Relaxed structures: Pm-3m PrB6(111) on P-62m NaO(0001)

2 cells of PrB6(111) on 2 of NaO(0001), with [10-1] along [2-1-10]; the film is strained by +4.4% and +4.4% in the plane and −2.6% along its normal. The learned potential PET-MAD placed the film on the substrate, for up to three pairs of terminations. DFT then relaxed up to 6 Å on each side of the interface, with the rest of the substrate held and the rest of the film rigid, and the same atoms of each slab alone.

The interface (60 B, 60 Na, 60 O and 10 Pr atoms), relaxed in r2SCAN+rVV10:
190
Lattice="-3.0528 5.2875 0 -9.1583 -5.2875 0 0 0 48" pbc="T T F"
O -3.044 1.196 6.93
Na -4.693 2.558 7.003
Na -4.349 -0.471 7.738
Na -1.245 0.323 7.788
O -6.578 2.723 8.137
O -3.129 1.489 8.441
O -5.566 3.768 8.607
O -11.644 0.153 9.147
O -6.265 -0.589 9.23
Na -5.131 1.828 9.743
Na -2.325 3.287 9.707
Na -8.266 0.035 9.937
Na -7.954 -3.22 9.983
Na -4.768 -2.018 9.992
Na -2.371 0.016 10.152
O -0.053 0.082 10.55
O -6.048 -0.063 10.655
O -9.149 -1.73 11.239
O -9.114 1.743 11.277
O -3.089 1.781 11.387
O -6.093 3.515 11.469
Na -10.424 -0.017 12.019
Na -10.074 -3.655 12.077
Na -6.98 -1.586 12.094
Na -3.971 3.702 12.134
Na -4.289 0 12.174
Na -6.983 1.558 12.152
O -9.137 -1.74 12.78
O -9.156 1.736 12.812
O -3.047 1.772 12.918
O -3.07 -1.772 12.996
O -6.106 0 13.564
O 0 0 13.564
Na -8.041 -3.353 14.326
Na -4.989 -1.935 14.326
Na -8.339 0 14.326
Na -2.234 0 14.326
Na -4.989 1.934 14.326
Na -1.936 3.353 14.326
O -6.106 0 15.088
O 0 0 15.088
O -6.105 -3.525 15.754
O -9.158 -1.762 15.754
O -3.053 -1.763 15.754
O -3.053 1.762 15.754
Na -7.022 -1.587 16.526
Na -10.379 0 16.526
Na -4.273 0 16.526
Na -7.022 1.587 16.526
Na -0.916 1.587 16.526
Na -3.969 3.701 16.526
O -6.105 -3.525 17.298
O -9.158 -1.762 17.298
O -3.053 -1.763 17.298
O -3.053 1.762 17.298
O -6.106 0 17.964
O 0 0 17.964
Na -8.041 -3.353 18.726
Na -4.989 -1.935 18.726
Na -8.339 0 18.726
Na -2.234 0 18.726
Na -4.989 1.934 18.726
Na -1.936 3.353 18.726
O -6.106 0 19.488
O 0 0 19.488
O -6.105 -3.525 20.154
O -9.158 -1.762 20.154
O -3.053 -1.763 20.154
O -3.053 1.762 20.154
Na -7.022 -1.587 20.926
Na -10.379 0 20.926
Na -4.273 0 20.926
Na -7.022 1.587 20.926
Na -0.916 1.587 20.926
Na -3.969 3.701 20.926
O -6.105 -3.525 21.698
O -9.158 -1.762 21.698
O -3.053 -1.763 21.698
O -3.053 1.762 21.698
O -6.106 0 22.364
O 0 0 22.364
Na -8.041 -3.353 23.126
Na -4.989 -1.935 23.126
Na -8.339 0 23.126
Na -2.234 0 23.126
Na -4.989 1.934 23.126
Na -1.936 3.353 23.126
O -6.106 0 23.888
O 0 0 23.888
O -6.161 -3.539 24.487
O -3.049 1.734 24.506
O -6.142 3.472 24.64
O -9.232 -1.741 24.684
Na -10.048 -3.73 25.324
Na -7.111 -1.533 25.359
Na -4.369 -0.013 25.385
Na -7.032 1.421 25.41
Na -3.943 3.696 25.355
Na -10.54 -0.039 25.468
O -6.204 -3.582 26.004
O -2.995 1.622 26.023
O -9.235 -1.787 26.224
O -6.127 3.451 26.171
Na -5.112 -2.033 27.088
O -6.33 -0.116 27.094
O -9.265 -4.816 27.208
Na -4.588 2.196 27.408
O -3.377 4.277 27.513
Na -2.443 -0.062 27.622
Na -8.572 0.053 27.574
Na -7.724 -3.085 27.712
Na -1.687 2.752 27.742
Na -6.508 1.435 28.817
O -8.72 1.99 28.931
O -4.043 0.842 29.057
Na -5.542 -0.906 29.173
Na -11.96 -0.046 29.366
O -8.34 -2.981 30.029
O -9.541 -0.822 29.985
O -1.62 2.351 30.105
B -8.575 -1.687 30.732
B -10.449 -1.679 30.832
B -9.546 -3.29 30.859
Pr -3.615 1.163 31.14
Pr -9.145 1.525 31.053
B -5.586 3.545 31.127
B -4.159 -1.744 31.221
B -6.389 2.136 31.228
B -7.344 -0.989 31.728
B -4.25 4.333 31.739
B -11.646 -0.955 31.82
B -5.551 -0.993 31.799
B -6.448 0.547 31.765
B -0.354 0.592 31.838
B -6.499 -1.527 33.201
B -7.388 0.022 33.193
B -5.586 0.032 33.233
B -1.253 0.045 33.223
B -11.651 0.067 33.228
B -3.398 3.782 33.21
Pr -9.529 -2.231 33.754
Pr -6.402 3.082 33.863
B -6.469 -2.97 34.102
B -10.409 0.776 34.12
B -8.626 0.769 34.098
B -4.319 0.765 34.121
B -2.519 0.763 34.115
B -3.412 2.324 34.108
B -8.605 1.813 35.546
B -7.359 -3.475 35.556
B -3.412 0.25 35.562
B -9.51 0.251 35.555
B -4.312 1.813 35.559
B -2.505 1.813 35.552
Pr -6.463 -0.475 35.985
Pr -3.41 4.813 35.985
B -10.41 -2.752 36.475
B -8.616 -2.755 36.474
B -9.514 -1.196 36.474
B -3.408 -1.196 36.474
B -7.357 2.535 36.475
B -5.564 2.533 36.474
B -9.514 -3.28 37.908
B -10.418 -1.712 37.906
B -8.607 -1.712 37.906
B -4.313 -1.712 37.906
B -6.461 2.008 37.908
B -5.554 3.575 37.906
Pr -9.524 1.299 38.25
Pr -3.418 1.299 38.25
B -7.346 -0.983 38.841
B -5.572 -0.985 38.839
B -6.46 0.552 38.839
B -0.355 0.552 38.839
B -4.294 4.304 38.841
B -2.519 4.303 38.839
B -6.457 -1.495 40.316
B -11.677 0.041 40.315
B -7.346 0.041 40.315
B -5.572 0.041 40.315
B -1.241 0.041 40.315
B -3.404 3.793 40.316
Pr -9.523 -2.244 40.581
Pr -6.47 3.043 40.581
B -6.455 -3.05 40.96
B -10.332 0.822 40.958
B -8.693 0.817 40.959
B -4.227 0.822 40.958
B -2.587 0.817 40.959
B -3.403 2.238 40.96

The strained slab of Pm-3m PrB6(111) alone (60 B and 10 Pr atoms), relaxed in r2SCAN+rVV10:
70
Lattice="-3.0528 5.2875 0 -9.1583 -5.2875 0 0 0 23.04" pbc="T T F"
B -9.667 -3.361 6.621
B -10.49 -1.937 6.622
B -8.842 -1.935 6.614
B -4.384 -1.936 6.622
B -6.615 1.927 6.621
B -5.79 3.353 6.614
Pr -9.653 1.123 7.042
Pr -3.546 1.119 7.042
B -7.504 -1.161 7.27
B -5.721 -1.162 7.279
B -6.613 0.382 7.278
B -0.507 0.382 7.278
B -4.451 4.126 7.27
B -2.668 4.125 7.279
B -6.616 -1.683 8.737
B -11.819 -0.129 8.735
B -7.512 -0.132 8.736
B -5.714 -0.129 8.735
B -1.406 -0.132 8.736
B -3.563 3.604 8.736
Pr -9.648 -2.407 9.317
Pr -6.594 2.879 9.317
B -6.613 -3.128 9.649
B -10.569 0.592 9.649
B -8.761 0.592 9.649
B -4.463 0.592 9.649
B -2.655 0.592 9.649
B -3.56 2.159 9.649
B -7.51 -3.651 11.088
B -9.662 0.077 11.088
B -3.556 0.077 11.088
B -8.759 1.638 11.086
B -4.457 1.636 11.088
B -2.654 1.638 11.086
Pr -6.611 -0.649 11.508
Pr -3.558 4.638 11.508
B -8.765 -2.929 11.997
B -9.662 -1.371 11.996
B -3.556 -1.371 11.996
B -7.505 2.36 11.998
B -5.712 2.358 11.997
B -1.4 2.36 11.998
B -9.662 -3.454 13.43
B -10.567 -1.887 13.429
B -8.755 -1.887 13.429
B -4.461 -1.887 13.429
B -6.609 1.833 13.43
B -5.702 3.401 13.429
Pr -9.672 1.124 13.773
Pr -3.566 1.124 13.773
B -7.495 -1.158 14.364
B -5.72 -1.159 14.362
B -6.608 0.377 14.362
B -0.503 0.377 14.362
B -4.442 4.13 14.364
B -2.667 4.128 14.362
B -6.605 -1.669 15.839
B -11.825 -0.134 15.838
B -7.495 -0.134 15.837
B -5.72 -0.134 15.838
B -1.389 -0.134 15.837
B -3.552 3.618 15.839
Pr -9.671 -2.419 16.104
Pr -6.618 2.869 16.104
B -6.604 -3.224 16.482
B -10.481 0.647 16.48
B -8.841 0.642 16.481
B -4.375 0.647 16.48
B -2.735 0.642 16.481
B -3.551 2.063 16.482
